Relaxed structures from a DFT study of one Cd atom on free-standing monolayer h-BN with a single B vacancy whose 3 rim atoms are replaced by O

They can include metastable forms and reference structures, such as a clean host or a free molecule. Learned potentials proposed many of the starting structures, and made any amorphous part.

A slab (B35CdN33O3), relaxed in r2SCAN+rVV10:
72
Lattice="14.9964 0 0 -7.4982 12.9873 0 0 0 14" pbc="T T F"
B 4.999 0.028 5.603
B 7.496 0.029 5.609
B 9.994 0.028 5.605
N 2.458 1.448 5.58
N 12.535 1.448 5.583
N 4.985 1.47 5.599
N 7.496 1.472 5.606
N 10.008 1.47 5.601
O -0.002 1.572 5.55
B -1.22 2.204 5.571
B 1.217 2.204 5.569
B 3.722 2.178 5.592
B 6.241 2.192 5.604
B 8.752 2.192 5.605
B 11.271 2.178 5.594
N -1.252 3.645 5.582
N 1.248 3.645 5.58
N 3.74 3.627 5.595
N 6.245 3.635 5.605
N 8.748 3.635 5.606
N 11.253 3.627 5.597
B -2.502 4.359 5.595
B -0.002 4.366 5.587
B 2.498 4.359 5.593
B 4.993 4.353 5.604
B 7.496 4.357 5.609
B 10 4.353 5.605
N -2.502 5.801 5.604
N -0.002 5.805 5.599
N 2.499 5.801 5.603
N 4.998 5.8 5.61
N 7.496 5.803 5.613
N 9.995 5.8 5.611
B -3.752 6.521 5.611
B -1.253 6.524 5.606
B 1.249 6.524 5.605
B 3.748 6.521 5.61
B 6.249 6.527 5.615
B 8.744 6.527 5.615
N -3.751 7.964 5.616
N -1.251 7.965 5.613
N 1.248 7.965 5.613
N 3.747 7.964 5.615
N 6.251 7.976 5.617
N 8.742 7.976 5.617
B -4.999 8.685 5.615
B -2.501 8.685 5.615
B -0.002 8.686 5.615
B 2.497 8.685 5.616
B 4.996 8.685 5.616
B 7.496 8.716 5.616
N -4.993 10.125 5.609
N -2.497 10.127 5.614
N -0.002 10.129 5.616
N 2.493 10.127 5.615
N 4.99 10.125 5.61
N 7.496 10.176 5.607
B -3.744 10.847 5.609
B 3.74 10.847 5.61
B -6.226 10.873 5.6
B -1.25 10.851 5.614
B 1.246 10.851 5.615
B 6.222 10.873 5.602
O -6.164 12.244 5.584
O 6.16 12.244 5.588
N -3.744 12.29 5.599
N -1.25 12.295 5.61
N 1.247 12.295 5.611
N 3.74 12.29 5.601
B -5.007 12.983 5.587
B 5.003 12.983 5.59
Cd 0.006 0.089 8.45

A slab (B35CdN33O3), relaxed in r2SCAN+rVV10:
72
Lattice="14.9964 0 0 -7.4982 12.9873 0 0 0 14" pbc="T T F"
B 5 0 5.59
B 7.497 0.001 5.591
B 9.994 0 5.585
N 2.458 1.42 5.583
N 4.986 1.442 5.596
N 7.497 1.444 5.598
N 10.008 1.442 5.592
N 12.536 1.42 5.577
O -0.001 1.543 5.566
B -1.22 2.175 5.575
B 1.217 2.175 5.578
B 3.723 2.15 5.594
B 6.242 2.164 5.601
B 8.753 2.164 5.599
B 11.271 2.15 5.589
N -1.251 3.616 5.582
N 1.249 3.616 5.584
N 3.741 3.599 5.597
N 6.245 3.607 5.605
N 8.749 3.607 5.603
N 11.253 3.599 5.594
B -2.501 4.331 5.589
B -0.001 4.338 5.585
B 2.499 4.331 5.592
B 4.994 4.325 5.602
B 7.497 4.329 5.605
B 10 4.325 5.6
N -2.502 5.773 5.59
N -0.001 5.777 5.585
N 2.499 5.773 5.591
N 4.999 5.772 5.6
N 7.497 5.775 5.603
N 9.995 5.772 5.599
B -1.252 6.495 5.586
B 1.25 6.495 5.586
B 3.749 6.493 5.593
B 6.249 6.499 5.6
B 8.745 6.499 5.599
B 11.245 6.493 5.593
N -3.75 7.935 5.589
N -1.251 7.937 5.582
N 1.248 7.937 5.582
N 3.748 7.935 5.587
N 6.252 7.948 5.592
N 8.742 7.948 5.593
B -4.999 8.657 5.588
B -2.5 8.657 5.585
B -0.001 8.658 5.581
B 2.497 8.657 5.582
B 4.996 8.657 5.586
B 7.497 8.687 5.589
N -4.993 10.097 5.58
N -2.496 10.099 5.583
N -0.001 10.101 5.58
N 2.494 10.099 5.579
N 4.99 10.097 5.576
N 7.497 10.148 5.577
B -6.225 10.845 5.574
B -3.743 10.819 5.582
B -1.249 10.823 5.584
B 1.247 10.823 5.582
B 3.74 10.819 5.578
B 6.223 10.845 5.57
O -6.163 12.216 5.565
O 6.161 12.216 5.558
N -3.743 12.262 5.582
N -1.25 12.267 5.588
N 1.247 12.267 5.586
N 3.74 12.262 5.576
B -5.006 12.955 5.577
B 5.004 12.955 5.57
Cd 7.491 12.981 8.442

A slab (B35CdN33O3), relaxed in r2SCAN+rVV10:
72
Lattice="14.9964 0 0 -7.4982 12.9873 0 0 0 14" pbc="T T F"
N 4.977 5.746 5.601
B 3.722 6.465 5.618
B 6.23 6.459 5.612
N 3.713 7.909 5.599
N 6.221 7.902 5.583
B 4.965 8.617 5.597
N 6.238 3.585 5.742
B 4.984 4.304 5.687
B 7.489 4.302 5.747
N 7.486 5.746 5.691
N 2.471 5.755 5.696
B 2.462 8.634 5.683
B 7.464 8.616 5.726
N 2.459 10.077 5.719
N 4.954 10.061 5.654
B 3.708 10.79 5.723
N 3.733 3.596 5.76
N 8.744 3.581 5.834
B 2.486 4.316 5.796
B 1.222 6.478 5.772
B 8.733 6.47 5.797
N 1.212 7.921 5.757
N 8.722 7.918 5.845
B 1.21 10.802 5.821
B 6.183 10.776 5.797
N 3.73 12.233 5.833
N 7.493 1.424 5.876
N 10.009 1.414 5.909
B 6.235 2.144 5.87
B 8.748 2.138 5.869
B 9.993 4.298 5.892
N 9.983 5.746 5.882
N -0.027 5.762 5.876
B -1.279 6.487 5.927
B 11.223 6.481 5.948
N -1.29 7.933 5.942
B -0.038 8.646 5.869
N -0.042 10.087 5.898
N 7.439 10.057 5.867
N 1.23 12.245 5.853
O 6.151 12.16 5.901
B 4.992 12.919 5.932
B -0.021 12.968 5.905
B 2.481 12.961 5.865
N 4.989 1.436 6.016
B 11.273 2.12 5.982
B 3.733 2.171 6.001
N 1.239 3.604 5.962
N 11.25 3.568 5.973
B -0.011 4.323 5.968
B 12.487 4.308 5.993
N -2.521 5.754 5.959
N -3.786 7.928 6.016
B -2.542 8.665 6.043
B 9.959 8.652 6.048
B -1.294 10.812 6.028
N -1.268 12.252 6.001
N 12.549 1.381 6.069
N -1.254 3.586 6.06
N -2.557 10.109 6.148
B -1.21 2.15 6.194
B -2.508 12.975 6.173
N 2.509 1.49 6.326
B 1.266 2.193 6.262
N -5.071 10.088 6.333
B -3.802 10.856 6.391
O 0.024 1.544 6.454
B 8.601 10.648 6.466
N -3.721 12.292 6.541
B 2.843 0.296 7.17
Cd -6.916 12.355 7.801
O 2.417 0.24 8.417
